Relaxed structures from a DFT study of these cases:
- Cl on Cu's site in Cu (Fm-3m)
- interstitial Cl in Cu (Fm-3m)

They can include metastable forms and reference structures, such as a clean host or a free molecule. Learned potentials proposed many of the starting structures, and made any amorphous part.

A periodic cell (1 Cl and 216 Cu atoms), relaxed in r2SCAN:
217
Lattice="0 10.7276 10.7276 10.7276 0 10.7276 10.7276 10.7276 0" pbc="T T T"
Cl 1.788 1.788 1.788
Cu 5.429 3.649 1.788
Cu 3.649 5.429 1.788
Cu 7.169 5.381 1.788
Cu 8.923 7.135 1.788
Cu 5.381 7.169 1.788
Cu 7.135 8.923 1.788
Cu 10.655 8.875 1.788
Cu 8.875 10.655 1.788
Cu 5.429 1.788 3.649
Cu 3.608 3.608 3.608
Cu 7.17 3.586 3.586
Cu 1.788 5.429 3.649
Cu 5.384 5.384 3.594
Cu 8.942 5.362 3.579
Cu 10.717 7.134 3.586
Cu 3.586 7.17 3.586
Cu 7.152 7.152 3.584
Cu 5.362 8.942 3.579
Cu 8.919 8.919 3.594
Cu 12.516 8.875 3.649
Cu 7.134 10.717 3.586
Cu 10.695 10.695 3.608
Cu 8.875 12.516 3.649
Cu 12.516 12.516 3.969
Cu 3.649 1.788 5.429
Cu 7.169 1.788 5.381
Cu 1.788 3.649 5.429
Cu 5.384 3.594 5.384
Cu 8.942 3.579 5.362
Cu 3.594 5.384 5.384
Cu 7.158 5.37 5.37
Cu 10.724 5.362 5.362
Cu 8.934 7.146 5.37
Cu 12.516 7.135 5.381
Cu 1.788 7.169 5.381
Cu 5.37 7.158 5.37
Cu 3.579 8.942 5.362
Cu 7.146 8.934 5.37
Cu 10.71 8.919 5.384
Cu 5.362 10.724 5.362
Cu 8.919 10.71 5.384
Cu 12.516 10.655 5.429
Cu 7.135 12.516 5.381
Cu 10.655 12.516 5.429
Cu 8.923 1.788 7.135
Cu 10.717 3.586 7.134
Cu 8.934 5.37 7.146
Cu 12.516 5.381 7.135
Cu 1.788 8.923 7.135
Cu 5.37 8.934 7.146
Cu 3.586 10.717 7.134
Cu 5.381 12.516 7.135
Cu 12.516 12.516 7.143
Cu 5.381 1.788 7.169
Cu 3.586 3.586 7.17
Cu 7.152 3.584 7.152
Cu 1.788 5.381 7.169
Cu 5.37 5.37 7.158
Cu 3.584 7.152 7.152
Cu 7.152 7.152 7.152
Cu 10.719 7.152 7.152
Cu 8.934 8.934 7.158
Cu 12.516 8.923 7.169
Cu 7.152 10.719 7.152
Cu 10.717 10.717 7.17
Cu 14.314 10.717 7.17
Cu 8.923 12.516 7.169
Cu 10.717 14.314 7.17
Cu 7.135 1.788 8.923
Cu 10.655 1.788 8.875
Cu 5.362 3.579 8.942
Cu 8.919 3.594 8.919
Cu 12.516 3.649 8.875
Cu 3.579 5.362 8.942
Cu 7.146 5.37 8.934
Cu 10.71 5.384 8.919
Cu 1.788 7.135 8.923
Cu 5.37 7.146 8.934
Cu 8.934 7.158 8.934
Cu 12.516 7.169 8.923
Cu 3.594 8.919 8.919
Cu 7.158 8.934 8.934
Cu 10.724 8.942 8.942
Cu 14.307 8.942 8.942
Cu 1.788 10.655 8.875
Cu 5.384 10.71 8.919
Cu 8.942 10.724 8.942
Cu 12.516 10.728 8.939
Cu 16.089 10.724 8.942
Cu 3.649 12.516 8.875
Cu 7.169 12.516 8.923
Cu 10.728 12.516 8.939
Cu 14.303 12.516 8.939
Cu 8.942 14.307 8.942
Cu 12.516 14.303 8.939
Cu 10.724 16.089 8.942
Cu 8.875 1.788 10.655
Cu 7.134 3.586 10.717
Cu 10.695 3.608 10.695
Cu 5.362 5.362 10.724
Cu 8.919 5.384 10.71
Cu 12.516 5.429 10.655
Cu 3.586 7.134 10.717
Cu 7.152 7.152 10.719
Cu 10.717 7.17 10.717
Cu 14.314 7.17 10.717
Cu 1.788 8.875 10.655
Cu 5.384 8.919 10.71
Cu 8.942 8.942 10.724
Cu 12.516 8.939 10.728
Cu 16.089 8.942 10.724
Cu 3.608 10.695 10.695
Cu 7.17 10.717 10.717
Cu 10.729 10.729 10.729
Cu 14.302 10.729 10.729
Cu 17.861 10.717 10.717
Cu 5.429 12.516 10.655
Cu 8.939 12.516 10.728
Cu 12.516 12.516 10.728
Cu 16.093 12.516 10.728
Cu 7.17 14.314 10.717
Cu 10.729 14.302 10.729
Cu 14.302 14.302 10.729
Cu 8.942 16.089 10.724
Cu 12.516 16.093 10.728
Cu 10.717 17.861 10.717
Cu 8.875 3.649 12.516
Cu 12.516 3.969 12.516
Cu 7.135 5.381 12.516
Cu 10.655 5.429 12.516
Cu 5.381 7.135 12.516
Cu 12.516 7.143 12.516
Cu 8.923 7.169 12.516
Cu 3.649 8.875 12.516
Cu 7.169 8.923 12.516
Cu 10.728 8.939 12.516
Cu 14.303 8.939 12.516
Cu 5.429 10.655 12.516
Cu 8.939 10.728 12.516
Cu 12.516 10.728 12.516
Cu 16.093 10.728 12.516
Cu 3.969 12.516 12.516
Cu 7.143 12.516 12.516
Cu 10.728 12.516 12.516
Cu 14.303 12.516 12.516
Cu 17.888 12.516 12.516
Cu 21.062 12.516 12.516
Cu 8.939 14.303 12.516
Cu 12.516 14.303 12.516
Cu 16.093 14.303 12.516
Cu 10.728 16.093 12.516
Cu 14.303 16.093 12.516
Cu 12.516 17.888 12.516
Cu 12.516 21.062 12.516
Cu 10.717 7.17 14.314
Cu 8.942 8.942 14.307
Cu 12.516 8.939 14.303
Cu 7.17 10.717 14.314
Cu 10.729 10.729 14.302
Cu 14.302 10.729 14.302
Cu 8.939 12.516 14.303
Cu 12.516 12.516 14.303
Cu 16.093 12.516 14.303
Cu 10.729 14.302 14.302
Cu 14.302 14.302 14.302
Cu 17.861 14.314 14.314
Cu 21.423 14.336 14.336
Cu 12.516 16.093 14.303
Cu 16.089 16.089 14.307
Cu 19.647 16.112 14.321
Cu 14.314 17.861 14.314
Cu 17.879 17.879 14.312
Cu 16.112 19.647 14.321
Cu 14.336 21.423 14.336
Cu 10.724 8.942 16.089
Cu 8.942 10.724 16.089
Cu 12.516 10.728 16.093
Cu 10.728 12.516 16.093
Cu 14.303 12.516 16.093
Cu 12.516 14.303 16.093
Cu 16.089 14.307 16.089
Cu 19.647 14.321 16.112
Cu 14.307 16.089 16.089
Cu 17.873 16.097 16.097
Cu 21.437 16.112 16.112
Cu 16.097 17.873 16.097
Cu 19.661 17.885 16.097
Cu 14.321 19.647 16.112
Cu 17.885 19.661 16.097
Cu 16.112 21.437 16.112
Cu 10.717 10.717 17.861
Cu 12.516 12.516 17.888
Cu 14.314 14.314 17.861
Cu 17.879 14.312 17.879
Cu 16.097 16.097 17.873
Cu 19.661 16.097 17.885
Cu 14.312 17.879 17.879
Cu 17.879 17.879 17.879
Cu 21.447 17.879 17.879
Cu 16.097 19.661 17.885
Cu 19.661 19.661 17.873
Cu 17.879 21.447 17.879
Cu 16.112 14.321 19.647
Cu 14.321 16.112 19.647
Cu 21.437 19.647 19.647
Cu 19.647 21.437 19.647
Cu 17.885 16.097 19.661
Cu 16.097 17.885 19.661
Cu 19.661 17.873 19.661
Cu 17.873 19.661 19.661
Cu 12.516 12.516 21.062
Cu 14.336 14.336 21.423
Cu 16.112 16.112 21.437
Cu 17.879 17.879 21.447
Cu 19.647 19.647 21.437
Cu 21.423 21.423 21.423

A periodic cell (1 Cl and 215 Cu atoms), relaxed in r2SCAN:
216
Lattice="0 10.7276 10.7276 10.7276 0 10.7276 10.7276 10.7276 0" pbc="T T T"
Cl 0 0 0
Cu 1.849 1.849 0
Cu 3.596 3.596 0
Cu 5.364 5.364 0
Cu 7.132 7.132 0
Cu 8.878 8.878 0
Cu 1.849 0 1.849
Cu 0 1.849 1.849
Cu 3.588 1.794 1.794
Cu 1.794 3.588 1.794
Cu 5.368 3.578 1.791
Cu 3.578 5.368 1.791
Cu 7.15 5.36 1.791
Cu 5.36 7.15 1.791
Cu 8.934 7.139 1.794
Cu 7.139 8.934 1.794
Cu 10.728 8.878 1.849
Cu 8.878 10.728 1.849
Cu 3.596 0 3.596
Cu 1.794 1.794 3.588
Cu 5.368 1.791 3.578
Cu 0 3.596 3.596
Cu 3.58 3.58 3.58
Cu 7.151 3.577 3.577
Cu 1.791 5.368 3.578
Cu 5.364 5.364 3.578
Cu 8.936 5.36 3.578
Cu 7.148 7.148 3.58
Cu 10.728 7.132 3.596
Cu 3.577 7.151 3.577
Cu 5.36 8.936 3.578
Cu 8.934 8.934 3.588
Cu 12.521 8.934 3.588
Cu 7.132 10.728 3.596
Cu 10.728 10.728 3.594
Cu 8.934 12.521 3.588
Cu 5.364 0 5.364
Cu 3.578 1.791 5.368
Cu 7.15 1.791 5.36
Cu 1.791 3.578 5.368
Cu 5.364 3.578 5.364
Cu 8.936 3.578 5.36
Cu 0 5.364 5.364
Cu 3.578 5.364 5.364
Cu 7.15 5.364 5.364
Cu 10.728 5.364 5.364
Cu 1.791 7.15 5.36
Cu 5.364 7.15 5.364
Cu 8.936 7.15 5.368
Cu 12.519 7.15 5.368
Cu 3.578 8.936 5.36
Cu 7.15 8.936 5.368
Cu 10.728 8.937 5.372
Cu 14.306 8.936 5.368
Cu 5.364 10.728 5.364
Cu 8.937 10.728 5.372
Cu 12.518 10.728 5.372
Cu 7.15 12.519 5.368
Cu 10.728 12.518 5.372
Cu 8.936 14.306 5.368
Cu 7.132 0 7.132
Cu 5.36 1.791 7.15
Cu 8.934 1.794 7.139
Cu 7.148 3.58 7.148
Cu 10.728 3.596 7.132
Cu 1.791 5.36 7.15
Cu 5.364 5.364 7.15
Cu 8.936 5.368 7.15
Cu 12.519 5.368 7.15
Cu 0 7.132 7.132
Cu 3.58 7.148 7.148
Cu 1.794 8.934 7.139
Cu 5.368 8.936 7.15
Cu 16.088 8.936 7.15
Cu 3.596 10.728 7.132
Cu 5.368 12.519 7.15
Cu 8.936 16.088 7.15
Cu 3.577 3.577 7.151
Cu 7.151 7.151 7.151
Cu 10.728 7.153 7.153
Cu 8.939 8.939 7.153
Cu 12.516 8.939 7.153
Cu 7.153 10.728 7.153
Cu 10.728 10.728 7.154
Cu 14.302 10.728 7.153
Cu 8.939 12.516 7.153
Cu 12.516 12.516 7.153
Cu 10.728 14.302 7.153
Cu 8.878 0 8.878
Cu 7.139 1.794 8.934
Cu 10.728 1.849 8.878
Cu 5.36 3.578 8.936
Cu 8.934 3.588 8.934
Cu 12.521 3.588 8.934
Cu 3.578 5.36 8.936
Cu 7.15 5.368 8.936
Cu 10.728 5.372 8.937
Cu 14.306 5.368 8.936
Cu 1.794 7.139 8.934
Cu 5.368 7.15 8.936
Cu 16.088 7.15 8.936
Cu 8.939 7.153 8.939
Cu 12.516 7.153 8.939
Cu 0 8.878 8.878
Cu 3.588 8.934 8.934
Cu 7.153 8.939 8.939
Cu 10.728 8.94 8.94
Cu 14.302 8.939 8.939
Cu 17.867 8.934 8.934
Cu 1.849 10.728 8.878
Cu 5.372 10.728 8.937
Cu 8.94 10.728 8.94
Cu 12.515 10.728 8.94
Cu 16.084 10.728 8.937
Cu 3.588 12.521 8.934
Cu 7.153 12.516 8.939
Cu 10.728 12.515 8.94
Cu 14.302 12.516 8.939
Cu 5.368 14.306 8.936
Cu 8.939 14.302 8.939
Cu 12.516 14.302 8.939
Cu 7.15 16.088 8.936
Cu 10.728 16.084 8.937
Cu 8.934 17.867 8.934
Cu 8.878 1.849 10.728
Cu 7.132 3.596 10.728
Cu 10.728 3.594 10.728
Cu 5.364 5.364 10.728
Cu 8.937 5.372 10.728
Cu 12.518 5.372 10.728
Cu 3.596 7.132 10.728
Cu 7.153 7.153 10.728
Cu 10.728 7.154 10.728
Cu 14.302 7.153 10.728
Cu 1.849 8.878 10.728
Cu 5.372 8.937 10.728
Cu 8.94 8.94 10.728
Cu 12.515 8.94 10.728
Cu 16.084 8.937 10.728
Cu 3.594 10.728 10.728
Cu 7.154 10.728 10.728
Cu 10.728 10.728 10.728
Cu 14.301 10.728 10.728
Cu 17.861 10.728 10.728
Cu 5.372 12.518 10.728
Cu 8.94 12.515 10.728
Cu 12.515 12.515 10.728
Cu 16.084 12.518 10.728
Cu 7.153 14.302 10.728
Cu 10.728 14.301 10.728
Cu 14.302 14.302 10.728
Cu 8.937 16.084 10.728
Cu 12.518 16.084 10.728
Cu 10.728 17.861 10.728
Cu 8.934 3.588 12.521
Cu 7.15 5.368 12.519
Cu 10.728 5.372 12.518
Cu 5.368 7.15 12.519
Cu 8.939 7.153 12.516
Cu 12.516 7.153 12.516
Cu 3.588 8.934 12.521
Cu 7.153 8.939 12.516
Cu 10.728 8.94 12.515
Cu 14.302 8.939 12.516
Cu 5.372 10.728 12.518
Cu 8.94 10.728 12.515
Cu 12.515 10.728 12.515
Cu 16.084 10.728 12.518
Cu 7.153 12.516 12.516
Cu 10.728 12.515 12.515
Cu 14.302 12.516 12.516
Cu 17.867 12.521 12.521
Cu 8.939 14.302 12.516
Cu 12.516 14.302 12.516
Cu 16.088 14.306 12.519
Cu 10.728 16.084 12.518
Cu 14.306 16.088 12.519
Cu 12.521 17.867 12.521
Cu 8.936 5.368 14.306
Cu 10.728 7.153 14.302
Cu 5.368 8.936 14.306
Cu 8.939 8.939 14.302
Cu 12.516 8.939 14.302
Cu 7.153 10.728 14.302
Cu 10.728 10.728 14.301
Cu 14.302 10.728 14.302
Cu 8.939 12.516 14.302
Cu 12.516 12.516 14.302
Cu 16.088 12.519 14.306
Cu 10.728 14.302 14.302
Cu 14.304 14.304 14.304
Cu 17.876 14.307 14.307
Cu 12.519 16.088 14.306
Cu 16.091 16.091 14.305
Cu 14.307 17.876 14.307
Cu 17.879 17.879 14.304
Cu 8.936 7.15 16.088
Cu 7.15 8.936 16.088
Cu 10.728 8.937 16.084
Cu 8.937 10.728 16.084
Cu 12.518 10.728 16.084
Cu 10.728 12.518 16.084
Cu 14.306 12.519 16.088
Cu 12.519 14.306 16.088
Cu 16.091 14.305 16.091
Cu 14.305 16.091 16.091
Cu 17.877 16.091 16.091
Cu 16.091 17.877 16.091
Cu 8.934 8.934 17.867
Cu 10.728 10.728 17.861
Cu 12.521 12.521 17.867
Cu 14.307 14.307 17.876
Cu 17.879 14.304 17.879
Cu 16.091 16.091 17.877
Cu 14.304 17.879 17.879
Cu 17.876 17.876 17.876
